Relaxed structures from a DFT study of one CO molecule in borophosphosilicate glass with three B and two P to 14 Si (modelled as Si28B6P4O75)

They can include metastable forms, forms that only their symmetry keeps from distorting, and reference structures, such as a clean host or a free molecule. Many lattices were held, and may come from another functional. Learned potentials proposed many of the starting structures, and made any amorphous part.

A cell of the film with one added CO (6 B, 1 C, 76 O, 4 P and 28 Si atoms), relaxed in r2SCAN+rVV10:
115
Lattice="11.4951 -0.2187 0.25 -0.2227 11.9696 -0.2084 0.2532 -0.2089 11.893" pbc="T T T"
B 1.713 1.527 0.145
O 1.966 2.861 0.33
O 4.789 7.092 0.284
O 3.922 4.624 0.64
O 6.538 5.215 0.577
O 11.269 10.109 0.843
O 5.247 9.604 0.932
O 1.053 0.792 1.092
O 4.554 1.392 1.122
O 8.616 3.619 1.133
Si 5.063 5.701 1.051
Si 2.722 3.809 1.391
Si 0.612 11.325 1.575
C 9.886 6.551 1.83
O 2.02 10.686 2.039
O 1.725 4.828 2.12
B 4.426 2.035 2.342
O 6.362 11.602 2.3
O 10.313 7.466 2.351
Si 5.674 10.151 2.384
O 7.884 1.732 2.535
O 3.426 2.91 2.553
P 8.503 3.168 2.606
O 5.043 5.918 2.642
O 10.022 2.832 2.902
O 6.754 9.171 3.113
O 11.17 11.228 3.125
Si 6.691 0.982 3.345
O 5.33 1.832 3.331
O 4.352 10.356 3.262
O 7.817 4.064 3.521
Si 2.785 10.633 3.474
O 8.629 10.574 3.537
Si 1.486 5.411 3.6
O 1.943 6.96 3.614
B 7.969 9.375 3.724
O 0.578 2.397 3.929
O 11.4 5.159 4.144
Si 9.939 11.321 4.126
Si 5.16 6.318 4.199
P 10.633 2.29 4.281
O 2.773 0.11 4.382
O 2.244 9.417 4.389
O 4.306 7.682 4.466
O 8.521 8.411 4.513
O 9.842 0.962 4.552
O 6.673 6.565 4.622
Si 2.711 7.901 4.676
O 2.262 4.626 4.779
O 7.077 0.809 4.921
O 4.574 5.137 5.125
O 9.158 5.893 5.149
O 10.036 3.293 5.333
Si 8.048 7.043 5.262
Si 10.397 4.922 5.371
B 3.421 4.523 5.505
O 10.266 10.683 5.567
B 2.745 0.39 5.722
O 2.188 1.526 6.223
O 2.326 7.464 6.18
P 6.298 0.832 6.289
O 5.084 1.626 6.318
O 5.829 11.273 6.331
O 2.96 11.367 6.36
O 3.409 3.85 6.686
O 11.074 5.226 6.793
O 7.884 7.389 6.829
O 8.052 10.169 7.034
Si 9.583 10.716 7.028
O 7.384 1.257 7.325
Si 2.401 2.732 7.273
Si 6.495 10.319 7.47
O 0.955 3.42 7.567
O 5.604 8.991 7.598
O 9.808 0.309 7.7
B 2.591 11.363 7.665
Si 0.373 4.894 7.847
Si 2.163 7.358 7.779
O 10.444 9.771 8.001
O 1.281 11.117 7.972
O 1.564 5.923 8.191
O 1.116 8.5 8.225
Si 8.701 1.321 8.3
Si 7.752 6.827 8.325
O 9.153 2.847 8.373
O 8.399 5.36 8.368
O 3.601 7.543 8.491
Si 0.384 9.895 8.475
O 2.942 2.208 8.708
O 3.476 11.674 8.654
O 6.18 6.753 8.758
Si 5.11 7.982 8.787
O 6.41 11.032 8.901
Si 9.217 4.244 9.19
O 10.78 4.637 9.307
O 8.528 7.862 9.321
Si 3.448 1.066 9.717
O 8.375 0.814 9.807
O 0.107 10.082 10.069
Si 7.35 11.473 10.127
O 5.216 8.678 10.259
O 4.842 1.491 10.396
O 8.337 10.256 10.515
O 8.513 4.129 10.625
Si 8.547 8.659 10.727
O 2.354 0.722 10.872
O 0.913 8.009 11.35
O 9.96 8.454 11.502
P 11.473 8.898 11.547
O 6.635 -0.07 11.569
Si 5.746 1.278 11.705
O 7.381 8.049 11.659
Si 5.764 8.245 11.727
O 6.748 2.519 11.809
Si 7.697 3.794 11.949

A cell of the film with one added CO (6 B, 1 C, 76 O, 4 P and 28 Si atoms), relaxed in r2SCAN+rVV10:
115
Lattice="11.4951 -0.2187 0.25 -0.2227 11.9696 -0.2084 0.2532 -0.2089 11.893" pbc="T T T"
B 1.706 1.52 0.14
O 1.973 2.853 0.32
O 4.76 7.118 0.295
O 6.508 5.241 0.534
O 3.905 4.64 0.656
O 11.28 10.096 0.844
O 5.25 9.626 0.928
Si 5.046 5.722 1.048
O 1.046 0.791 1.091
O 4.576 1.405 1.132
O 8.574 3.683 1.157
Si 2.709 3.807 1.391
Si 0.615 11.321 1.571
O 2.027 10.687 2.031
O 1.7 4.813 2.117
O 6.365 11.601 2.327
B 4.414 2.033 2.355
Si 5.674 10.151 2.39
O 7.827 1.763 2.515
O 3.411 2.907 2.553
P 8.456 3.192 2.618
O 5.074 5.927 2.641
O 9.974 2.847 2.9
O 6.751 9.16 3.108
O 11.173 11.217 3.123
O 4.35 10.349 3.266
Si 6.669 0.99 3.36
O 5.29 1.808 3.365
Si 2.782 10.625 3.471
O 8.634 10.554 3.528
O 7.77 4.067 3.554
Si 1.463 5.406 3.592
O 1.941 6.95 3.604
B 7.978 9.35 3.7
O 0.556 2.392 3.878
O 11.377 5.171 4.138
Si 9.936 11.316 4.115
Si 5.156 6.316 4.204
P 10.613 2.287 4.257
O 2.76 0.098 4.382
O 2.233 9.408 4.38
O 9.825 0.956 4.522
O 4.299 7.681 4.458
O 8.55 8.364 4.452
O 6.655 6.569 4.677
Si 2.704 7.893 4.667
O 2.232 4.616 4.776
O 7.079 0.837 4.931
O 4.546 5.13 5.11
O 9.139 5.858 5.179
O 10.04 3.277 5.332
Si 8.059 7.036 5.262
Si 10.396 4.908 5.377
B 3.395 4.515 5.494
O 10.266 10.699 5.563
B 2.721 0.384 5.719
O 2.165 1.527 6.203
O 2.32 7.458 6.171
P 6.316 0.871 6.31
O 5.115 1.682 6.36
O 5.823 11.316 6.352
O 2.946 11.375 6.369
O 3.39 3.839 6.677
O 11.092 5.205 6.791
O 7.937 7.436 6.824
O 8.052 10.203 7.021
Si 9.59 10.729 7.027
O 7.427 1.262 7.328
Si 2.393 2.714 7.272
Si 6.5 10.353 7.476
O 0.959 3.406 7.601
O 5.6 9.032 7.592
O 9.837 0.317 7.72
B 2.577 11.341 7.672
Si 2.176 7.351 7.772
Si 0.386 4.89 7.856
O 10.442 9.756 7.981
O 1.266 11.102 7.98
O 1.586 5.914 8.185
O 1.126 8.489 8.226
Si 8.732 1.337 8.314
Si 7.799 6.872 8.319
O 9.181 2.864 8.384
O 8.427 5.395 8.367
O 3.624 7.538 8.464
Si 0.372 9.873 8.476
O 2.955 2.152 8.686
O 6.225 6.814 8.744
O 3.467 11.618 8.669
Si 5.121 8.011 8.775
C 5.727 3.82 8.929
O 6.439 11.042 8.921
Si 9.229 4.267 9.191
O 10.793 4.659 9.315
O 8.576 7.887 9.331
O 4.856 4.363 9.414
Si 3.441 1.021 9.718
O 8.406 0.825 9.821
O 0.065 10.041 10.066
Si 7.382 11.484 10.145
O 5.195 8.694 10.255
O 4.832 1.436 10.408
O 8.363 10.264 10.543
O 8.531 4.156 10.631
Si 8.555 8.663 10.75
O 2.333 0.707 10.867
O 0.907 7.987 11.353
O 6.672 -0.055 11.589
O 7.361 8.05 11.641
O 9.945 8.432 11.562
P 11.461 8.87 11.561
Si 5.758 1.277 11.71
Si 5.747 8.261 11.722
O 6.739 2.541 11.771
Si 7.679 3.82 11.932

A cell of the film with one added CO (6 B, 1 C, 76 O, 4 P and 28 Si atoms), relaxed in r2SCAN+rVV10:
115
Lattice="11.4951 -0.2187 0.25 -0.2227 11.9696 -0.2084 0.2532 -0.2089 11.893" pbc="T T T"
B 1.716 1.524 0.148
O 1.971 2.854 0.346
O 4.788 7.09 0.271
O 3.923 4.624 0.643
O 6.533 5.212 0.568
O 10.643 5.677 0.654
O 11.26 10.099 0.849
O 5.253 9.595 0.938
Si 5.062 5.705 1.047
O 1.042 0.786 1.082
O 4.572 1.388 1.119
O 8.605 3.632 1.143
Si 2.731 3.804 1.399
Si 0.611 11.322 1.57
O 2.022 10.69 2.034
O 1.748 4.819 2.151
B 4.44 2.026 2.341
O 6.375 11.587 2.304
Si 5.675 10.143 2.391
O 7.885 1.722 2.527
O 3.442 2.903 2.555
P 8.493 3.162 2.61
O 5.052 5.934 2.635
O 10.014 2.835 2.9
O 6.747 9.159 3.127
O 11.172 11.22 3.122
Si 6.699 0.969 3.348
O 5.336 1.813 3.335
O 4.351 10.365 3.261
O 7.797 4.042 3.534
Si 2.783 10.641 3.472
O 8.633 10.554 3.529
Si 1.478 5.411 3.619
O 1.937 6.96 3.633
B 7.976 9.352 3.712
O 0.577 2.382 3.91
O 11.387 5.161 4.132
Si 9.937 11.313 4.115
Si 5.153 6.326 4.196
P 10.633 2.28 4.271
O 2.766 0.118 4.379
O 2.238 9.423 4.384
O 9.837 0.953 4.535
O 4.303 7.692 4.463
O 8.549 8.372 4.47
O 6.662 6.566 4.639
Si 2.709 7.911 4.683
O 2.235 4.628 4.815
O 7.084 0.8 4.925
O 4.553 5.142 5.108
O 9.14 5.859 5.16
O 10.046 3.277 5.333
Si 8.052 7.029 5.255
Si 10.396 4.909 5.366
B 3.41 4.531 5.516
O 10.267 10.679 5.557
B 2.736 0.404 5.718
O 2.192 1.548 6.216
O 2.333 7.487 6.192
P 6.297 0.838 6.29
O 5.088 1.639 6.309
O 5.816 11.282 6.341
O 2.941 11.379 6.36
O 3.419 3.862 6.7
O 11.082 5.221 6.781
O 7.902 7.399 6.821
O 8.045 10.173 7.009
Si 9.577 10.717 7.013
O 7.38 1.258 7.332
Si 2.41 2.741 7.282
Si 6.494 10.32 7.466
O 0.97 3.434 7.589
O 5.6 8.996 7.591
O 9.805 0.311 7.682
B 2.575 11.375 7.665
Si 0.375 4.907 7.846
Si 2.162 7.383 7.791
O 10.436 9.773 7.988
O 1.26 11.155 7.976
O 1.548 5.954 8.198
O 1.127 8.539 8.233
Si 8.703 1.316 8.299
Si 7.754 6.829 8.314
O 9.153 2.842 8.376
O 8.381 5.351 8.354
O 3.6 7.552 8.505
Si 0.372 9.923 8.475
O 2.956 2.2 8.708
O 6.182 6.76 8.744
O 3.469 11.661 8.654
Si 5.113 7.989 8.786
O 6.431 11.019 8.905
Si 9.207 4.245 9.18
O 10.766 4.651 9.291
O 8.537 7.846 9.323
Si 3.456 1.057 9.719
O 8.395 0.798 9.807
O 0.063 10.116 10.064
Si 7.372 11.457 10.131
O 5.235 8.684 10.257
O 4.857 1.469 10.392
O 8.357 10.238 10.523
O 8.521 4.134 10.625
Si 8.562 8.639 10.734
O 2.363 0.722 10.876
O 0.971 8.07 11.297
O 9.981 8.418 11.504
P 11.478 8.913 11.532
O 6.657 -0.08 11.571
Si 5.763 1.266 11.701
O 7.391 8.039 11.665
Si 5.773 8.242 11.726
O 6.76 2.512 11.793
C 0.355 5.346 11.778
Si 7.696 3.794 11.943

A cell of the film with one added CO (6 B, 1 C, 76 O, 4 P and 28 Si atoms), relaxed in r2SCAN+rVV10:
115
Lattice="11.4951 -0.2187 0.25 -0.2227 11.9696 -0.2084 0.2532 -0.2089 11.893" pbc="T T T"
B 1.689 1.567 0.134
O 1.935 2.903 0.321
O 4.754 7.139 0.272
O 3.888 4.669 0.631
O 6.502 5.263 0.553
O 11.258 10.139 0.828
O 5.216 9.647 0.923
Si 5.031 5.748 1.038
O 1.027 0.829 1.077
O 4.522 1.427 1.109
O 8.584 3.693 1.142
Si 2.692 3.849 1.383
Si 0.59 11.361 1.56
C 9.867 6.695 1.937
O 1.999 10.728 2.029
O 1.694 4.864 2.115
B 4.4 2.074 2.328
O 6.341 11.643 2.284
O 10.48 7.545 2.376
Si 5.648 10.194 2.374
O 7.861 1.776 2.516
O 3.4 2.949 2.541
P 8.469 3.216 2.607
O 5.02 5.962 2.628
O 9.99 2.888 2.901
O 6.728 9.211 3.1
O 11.142 11.266 3.106
Si 6.669 1.024 3.328
O 5.308 1.873 3.314
O 4.33 10.406 3.255
O 7.771 4.089 3.536
O 8.603 10.613 3.524
Si 2.761 10.677 3.466
Si 1.462 5.447 3.596
O 1.922 6.996 3.605
B 7.944 9.413 3.709
O 0.549 2.436 3.917
O 11.378 5.196 4.148
Si 9.913 11.363 4.108
Si 5.136 6.362 4.186
P 10.605 2.333 4.272
O 2.744 0.153 4.375
O 2.218 9.456 4.375
O 9.812 1.004 4.532
O 4.282 7.726 4.452
O 8.501 8.444 4.492
O 6.648 6.609 4.613
Si 2.687 7.942 4.664
O 2.241 4.661 4.772
O 7.052 0.849 4.905
O 4.551 5.181 5.113
O 9.132 5.929 5.139
O 10.013 3.329 5.333
Si 8.025 7.081 5.251
Si 10.372 4.959 5.37
B 3.401 4.566 5.497
O 10.243 10.733 5.551
B 2.715 0.435 5.714
O 2.165 1.576 6.214
O 2.304 7.502 6.168
P 6.271 0.875 6.272
O 5.056 1.667 6.297
O 5.802 11.315 6.316
O 2.922 11.409 6.354
O 3.391 3.897 6.681
O 11.04 5.269 6.795
O 7.865 7.429 6.818
O 8.026 10.213 7.014
Si 9.556 10.763 7.01
O 7.355 1.301 7.31
Si 2.381 2.78 7.266
Si 6.47 10.361 7.454
O 0.937 3.472 7.563
O 5.58 9.034 7.583
O 9.778 0.355 7.686
B 2.561 11.415 7.66
Si 0.347 4.942 7.847
Si 2.139 7.408 7.768
O 10.42 9.818 7.981
O 1.251 11.184 7.979
O 1.529 5.981 8.189
O 1.103 8.565 8.203
Si 8.671 1.366 8.286
Si 7.73 6.872 8.316
O 9.124 2.891 8.36
O 8.373 5.404 8.367
O 3.578 7.586 8.479
Si 0.357 9.951 8.462
O 3.457 11.723 8.642
O 2.922 2.256 8.701
O 6.157 6.799 8.747
Si 5.086 8.027 8.775
O 6.388 11.073 8.885
Si 9.19 4.284 9.185
O 10.753 4.675 9.306
O 8.505 7.907 9.311
Si 3.429 1.114 9.708
O 8.346 0.858 9.794
O 0.063 10.126 10.054
Si 7.324 11.515 10.114
O 5.189 8.725 10.246
O 4.824 1.542 10.386
O 8.312 10.3 10.506
O 8.486 4.157 10.619
Si 8.519 8.702 10.72
O 2.336 0.765 10.862
O 0.882 8.042 11.306
O 9.929 8.495 11.502
P 11.444 8.934 11.527
O 6.608 -0.031 11.555
O 7.351 8.093 11.648
Si 5.723 1.318 11.698
Si 5.733 8.29 11.716
O 6.728 2.556 11.82
Si 7.667 3.839 11.946

A cell of the film with one added CO (6 B, 1 C, 76 O, 4 P and 28 Si atoms), relaxed in r2SCAN+rVV10:
115
Lattice="11.4951 -0.2187 0.25 -0.2227 11.9696 -0.2084 0.2532 -0.2089 11.893" pbc="T T T"
Si 7.418 3.941 0.107
B 1.732 1.447 0.192
O 4.731 7.031 0.302
O 1.947 2.786 0.384
O 6.492 5.162 0.563
O 3.891 4.559 0.685
O 11.268 10.009 0.907
O 5.194 9.533 0.977
O 1.073 0.697 1.129
O 4.51 1.326 1.149
Si 5.028 5.647 1.072
O 8.583 3.643 1.223
Si 2.697 3.742 1.441
Si 0.611 11.239 1.623
O 2.018 10.606 2.095
O 1.696 4.759 2.163
O 6.354 11.529 2.304
B 4.399 1.966 2.375
Si 5.654 10.083 2.418
O 7.862 1.676 2.549
O 3.407 2.846 2.602
P 8.467 3.114 2.673
O 5.052 5.874 2.66
O 9.99 2.781 2.95
O 6.735 9.1 3.141
O 11.162 11.159 3.167
O 4.351 10.308 3.321
Si 6.676 0.908 3.354
O 5.314 1.753 3.35
Si 2.779 10.566 3.531
O 7.769 3.964 3.621
Si 1.444 5.35 3.636
O 8.618 10.491 3.565
O 1.915 6.895 3.651
B 7.954 9.292 3.748
O 0.557 2.32 3.95
O 11.358 5.106 4.175
Si 5.136 6.247 4.228
Si 9.921 11.251 4.156
P 10.614 2.22 4.316
O 2.754 0.038 4.444
O 2.232 9.345 4.436
O 4.28 7.606 4.503
O 8.51 8.316 4.524
O 9.817 0.892 4.577
O 6.638 6.496 4.689
Si 2.687 7.827 4.718
O 2.209 4.561 4.822
O 7.054 0.72 4.93
O 4.532 5.048 5.118
O 9.118 5.802 5.202
Si 8.026 6.966 5.306
O 10.032 3.216 5.382
Si 10.372 4.851 5.412
B 3.382 4.447 5.523
O 10.24 10.621 5.603
B 2.714 0.303 5.787
O 2.297 7.387 6.219
P 6.264 0.74 6.292
O 2.163 1.44 6.297
O 5.039 1.516 6.313
O 5.812 11.179 6.338
O 2.892 11.259 6.42
O 3.387 3.774 6.704
O 11.049 5.166 6.832
O 7.881 7.325 6.876
O 8.033 10.093 7.075
Si 9.561 10.652 7.065
O 7.342 1.184 7.328
Si 2.377 2.67 7.317
Si 6.469 10.234 7.489
O 0.931 3.359 7.597
O 5.577 8.907 7.615
O 9.769 0.245 7.737
B 2.574 11.307 7.738
Si 2.137 7.29 7.819
Si 0.345 4.828 7.887
O 10.442 9.722 8.033
O 1.282 11.07 8.118
O 1.529 5.862 8.239
Si 8.648 1.253 8.315
O 1.108 8.449 8.267
O 9.104 2.776 8.398
O 8.367 5.289 8.428
Si 7.741 6.765 8.374
O 3.581 7.46 8.524
Si 0.364 9.833 8.541
O 3.499 11.667 8.671
O 2.924 2.186 8.765
O 6.169 6.698 8.809
Si 5.085 7.914 8.819
O 6.361 10.943 8.92
Si 9.188 4.162 9.231
O 10.749 4.556 9.342
O 8.526 7.789 9.376
O 8.29 0.745 9.815
Si 3.457 1.043 9.756
O 0.034 9.984 10.129
Si 7.293 11.392 10.148
O 5.17 8.625 10.286
O 4.85 1.488 10.431
O 8.295 10.188 10.539
O 8.501 4.019 10.673
Si 8.508 8.594 10.781
O 2.388 0.654 10.92
O 10.929 1.654 11.078
O 0.842 7.898 11.385
O 6.578 -0.154 11.589
O 9.895 8.393 11.608
P 11.418 8.8 11.611
Si 5.727 1.215 11.749
O 7.324 7.988 11.69
C 10.339 0.996 11.795
Si 5.709 8.186 11.757
O 6.761 2.425 11.915

A cell of the film with one added CO (6 B, 1 C, 76 O, 4 P and 28 Si atoms), relaxed in r2SCAN+rVV10:
115
Lattice="11.787 -0.1262 0.1582 -0.1263 11.8653 0.0899 0.1592 0.0905 11.5547" pbc="T T T"
Si 10.943 9.625 0.244
Si 3.936 11.693 0.223
O 9.708 10.622 0.49
O 4.917 1.113 0.597
Si 5.141 2.69 0.569
O 10.445 5.56 0.607
O 8.351 0.891 0.81
O 1.609 3.537 0.928
O 8.443 3.238 1.208
Si 5.635 7.273 1.321
O 3.815 10.682 1.469
B 8.614 1.933 1.642
O 4.606 8.459 1.613
O 11.275 8.813 1.585
O 4.988 5.852 1.817
O 0.035 0.179 1.86
O 5.399 3.402 2.033
O 7.058 7.583 1.989
B 4.16 9.603 2.212
P 2.236 3.195 2.331
O 2.949 1.933 2.406
O 3.176 4.459 2.621
P 4.769 4.64 2.773
B 8.112 7.337 2.806
O 8.97 1.745 2.927
B 11.512 8.796 2.903
O 8.529 6.066 3.026
O 1.062 3.369 3.318
O 0.09 7.748 3.312
O 8.764 8.395 3.415
P 11.677 11.473 3.494
O 4.011 9.655 3.579
O 8.332 11.018 3.568
O 10.463 4.377 3.663
O 11.435 9.928 3.72
Si 9.095 0.548 3.998
O 5.21 4.817 4.14
O 1.201 11.864 4.128
O 6.485 9.208 4.22
O 10.688 0.27 4.298
Si 0.066 4.223 4.284
Si 9.33 5.393 4.256
Si 8.049 9.581 4.258
O 0.767 5.632 4.697
Si 5.032 9.528 4.825
Si 11.727 6.917 4.916
O 10.169 6.495 5.126
O 8.275 4.634 5.193
O 8.379 1.044 5.326
Si 1.772 0.058 5.612
O 3.26 0.671 5.705
O 11.499 3.207 5.737
O 5.145 10.895 5.655
O 8.555 9.699 5.793
O 0.437 8.038 5.899
O 4.606 8.376 5.863
O 5.835 1.474 6.121
Si 4.714 0.331 6.33
O 1.552 10.432 6.307
O 0.745 1.037 6.352
Si 7.406 1.437 6.548
Si 7.799 4.431 6.721
Si 0.421 2.551 6.797
O 6.301 5.003 6.924
Si 1.182 9 6.958
B 8.536 9.069 7.012
O 7.839 2.872 7.099
O 1.807 3.315 7.12
O 8.555 7.713 7.09
Si 4.129 8.194 7.398
O 2.525 8.255 7.425
O 7.603 0.314 7.686
O 8.816 5.207 7.701
O 4.558 0.053 7.916
O 4.622 6.776 7.928
O 4.035 4.224 8.089
Si 5.234 5.301 8.081
O 0.197 9.165 8.231
O 8.505 9.785 8.17
O 10.218 -0.017 8.3
O 11.281 2.362 8.279
Si 8.984 6.689 8.283
Si 2.452 4.085 8.359
O 4.725 9.34 8.389
O 1.754 5.551 8.567
Si 8.564 11.338 8.612
O 10.516 6.883 8.733
Si 4.173 10.711 9.053
O 0.876 0.586 9.223
Si 11.154 1.006 9.163
O 2.568 10.572 9.285
O 5.975 5.248 9.523
Si 11.487 7.935 9.475
O 8.013 6.939 9.559
O 2.185 3.283 9.766
B 1.704 6.171 9.792
O 0.976 7.3 9.973
O 8.893 3.483 10.199
O 8.209 11.492 10.184
Si 1.619 11.476 10.252
Si 6.904 6.19 10.438
O 4.828 11.056 10.5
O 10.473 1.11 10.626
O 10.66 8.654 10.653
O 2.404 5.63 10.866
Si 2.615 4.037 11.133
O 0.661 10.528 11.107
O 2.757 0.4 11.164
Si 9.329 0.143 11.266
O 6.665 2.951 11.256
P 8.025 3.714 11.341
O 6.017 7.238 11.281
O 4.15 3.659 11.43
C 11.211 5.011 11.444
O 7.614 5.214 11.567

A cell of the film with one added CO (6 B, 1 C, 76 O, 4 P and 28 Si atoms), relaxed in r2SCAN+rVV10:
115
Lattice="11.787 -0.1262 0.1582 -0.1263 11.8653 0.0899 0.1592 0.0905 11.5547" pbc="T T T"
Si 10.96 9.621 0.234
Si 3.943 11.673 0.212
O 9.719 10.609 0.483
O 4.921 1.093 0.591
Si 5.141 2.671 0.56
C 10.552 5.76 0.746
O 8.361 0.874 0.787
O 1.597 3.482 0.902
O 8.472 3.222 1.166
Si 5.636 7.247 1.314
O 3.817 10.661 1.458
B 8.633 1.919 1.613
O 4.604 8.435 1.591
O 11.319 8.824 1.576
O 4.997 5.832 1.834
O 0.052 0.165 1.85
O 5.392 3.38 2.025
O 7.06 7.575 1.969
B 4.163 9.578 2.197
P 2.223 3.165 2.311
O 2.941 1.907 2.408
O 3.16 4.438 2.578
P 4.751 4.609 2.77
B 8.106 7.326 2.796
O 8.984 1.737 2.901
B 11.527 8.794 2.897
O 8.484 6.051 3.052
O 1.047 3.354 3.294
O 0.096 7.743 3.305
O 8.774 8.385 3.387
O 8.35 11.011 3.548
P 11.687 11.464 3.486
O 10.456 4.377 3.643
O 4.024 9.627 3.565
O 11.434 9.921 3.719
Si 9.107 0.544 3.978
O 5.162 4.763 4.148
O 1.212 11.85 4.121
O 6.503 9.204 4.206
Si 8.068 9.573 4.236
O 10.699 0.271 4.284
Si 0.06 4.213 4.263
Si 9.323 5.382 4.258
O 0.765 5.618 4.678
Si 5.047 9.513 4.811
Si 11.729 6.905 4.905
O 10.17 6.487 5.116
O 8.291 4.602 5.199
O 8.382 1.044 5.3
Si 1.777 0.046 5.605
O 5.146 10.882 5.637
O 3.264 0.659 5.709
O 11.492 3.196 5.717
O 8.581 9.685 5.769
O 0.443 8.021 5.892
O 4.631 8.36 5.853
O 5.844 1.459 6.112
Si 4.723 0.316 6.322
O 0.745 1.029 6.335
O 1.555 10.42 6.299
Si 7.416 1.419 6.533
Si 7.806 4.407 6.724
Si 0.42 2.543 6.776
O 6.306 4.977 6.912
Si 1.191 8.985 6.947
B 8.554 9.054 6.987
O 7.848 2.848 7.103
O 1.806 3.31 7.093
O 8.556 7.697 7.064
O 2.539 8.242 7.405
Si 4.143 8.176 7.384
O 7.621 0.285 7.659
O 8.815 5.194 7.703
O 4.58 0.033 7.908
O 4.629 6.755 7.913
O 4.035 4.206 8.074
Si 5.237 5.279 8.066
O 8.533 9.766 8.147
O 0.21 9.149 8.223
O 10.236 -0.028 8.277
O 11.288 2.355 8.264
Si 2.452 4.068 8.339
Si 8.979 6.683 8.268
O 4.738 9.318 8.38
O 1.754 5.533 8.557
Si 8.585 11.319 8.589
O 10.508 6.881 8.725
Si 4.19 10.691 9.043
Si 11.169 0.993 9.142
O 0.896 0.58 9.194
O 2.583 10.558 9.268
O 5.979 5.221 9.508
O 7.995 6.943 9.534
Si 11.49 7.922 9.466
O 2.181 3.259 9.743
B 1.695 6.147 9.786
O 0.973 7.278 9.964
O 8.872 3.411 10.143
Si 1.633 11.469 10.228
O 8.23 11.471 10.161
Si 6.909 6.167 10.418
O 4.84 11.033 10.493
O 10.495 1.086 10.609
O 10.672 8.644 10.649
O 2.371 5.592 10.865
O 2.771 0.388 11.145
Si 2.609 4 11.118
O 0.668 10.528 11.08
Si 9.344 0.126 11.246
O 6.662 2.94 11.251
P 8.038 3.679 11.299
O 6.012 7.191 11.276
O 4.146 3.634 11.416
O 7.658 5.19 11.519
O 11.157 5.042 11.637

A cell of the film with one added CO (6 B, 1 C, 76 O, 4 P and 28 Si atoms), relaxed in r2SCAN+rVV10:
115
Lattice="11.787 -0.1262 0.1582 -0.1263 11.8653 0.0899 0.1592 0.0905 11.5547" pbc="T T T"
Si 3.95 11.703 0.223
Si 10.934 9.615 0.271
O 9.7 10.624 0.45
Si 5.211 2.697 0.511
O 4.944 1.128 0.568
O 8.383 0.905 0.826
O 1.664 3.433 0.872
O 8.51 3.262 1.173
Si 5.714 7.302 1.334
O 2.085 7.552 1.43
O 3.838 10.711 1.486
B 8.631 1.964 1.641
C 1.452 6.615 1.56
O 4.751 8.538 1.617
O 11.195 8.841 1.65
O 5.057 5.909 1.896
O 11.765 0.073 2.03
O 5.461 3.437 1.961
O 7.163 7.603 1.951
B 4.207 9.632 2.219
P 2.274 3.185 2.303
O 2.988 1.932 2.465
O 3.219 4.464 2.511
P 4.804 4.629 2.752
B 8.17 7.361 2.825
O 8.915 1.794 2.946
B 11.387 8.842 2.977
O 8.574 6.088 3.054
O 1.093 3.426 3.267
O 8.787 8.419 3.471
P 11.619 11.513 3.513
O 11.722 7.676 3.572
O 4.012 9.649 3.584
O 8.319 11.052 3.587
O 10.471 4.373 3.668
O 11.32 9.985 3.771
Si 9.056 0.597 4.014
O 5.189 4.709 4.144
O 1.163 11.86 4.126
O 6.488 9.21 4.225
O 10.656 0.355 4.313
Si 0.094 4.241 4.259
Si 9.329 5.361 4.281
Si 8.045 9.613 4.282
O 0.763 5.663 4.689
Si 5.031 9.524 4.832
Si 11.671 6.911 4.988
O 8.25 4.579 5.173
O 10.14 6.423 5.224
O 8.334 1.087 5.34
Si 1.745 0.028 5.607
O 3.233 0.636 5.694
O 11.553 3.203 5.708
O 5.143 10.889 5.666
O 8.532 9.759 5.82
O 4.606 8.369 5.871
O 0.394 8.011 5.979
O 5.789 1.48 6.133
Si 4.685 0.319 6.334
O 1.521 10.404 6.307
O 0.716 0.998 6.355
Si 7.357 1.456 6.564
Si 7.769 4.438 6.709
Si 0.446 2.529 6.772
O 6.285 5.049 6.896
Si 1.168 8.989 7.001
B 8.514 9.109 7.029
O 7.774 2.89 7.134
O 1.865 3.244 7.069
O 8.529 7.752 7.079
Si 4.126 8.193 7.407
O 2.523 8.251 7.438
O 7.567 0.323 7.69
O 8.79 5.231 7.669
O 4.517 0.045 7.92
O 4.602 6.775 7.951
O 4.055 4.212 8.076
Si 5.235 5.308 8.077
O 8.492 9.808 8.196
O 10.193 0.019 8.287
O 11.33 2.366 8.273
Si 2.476 4.025 8.317
Si 8.96 6.711 8.257
O 0.215 9.159 8.297
O 4.728 9.34 8.391
O 1.722 5.468 8.517
Si 8.542 11.37 8.617
O 10.488 6.901 8.711
Si 4.165 10.702 9.064
O 0.862 0.536 9.232
Si 11.162 1.008 9.154
O 2.566 10.54 9.317
O 5.989 5.241 9.511
O 7.991 6.964 9.533
Si 11.476 7.899 9.499
O 2.221 3.199 9.716
B 1.678 6.083 9.743
O 0.94 7.196 9.96
O 8.966 3.515 10.161
O 8.193 11.545 10.187
Si 1.614 11.449 10.278
Si 6.913 6.189 10.426
O 4.834 11.057 10.501
O 10.484 1.128 10.618
O 10.682 8.602 10.708
O 2.399 5.535 10.798
Si 2.658 3.952 11.08
O 2.761 0.394 11.172
O 6.744 2.942 11.213
O 0.672 10.503 11.158
Si 9.337 0.168 11.259
P 8.098 3.73 11.303
O 6.029 7.218 11.291
O 4.21 3.645 11.36
O 7.657 5.22 11.537
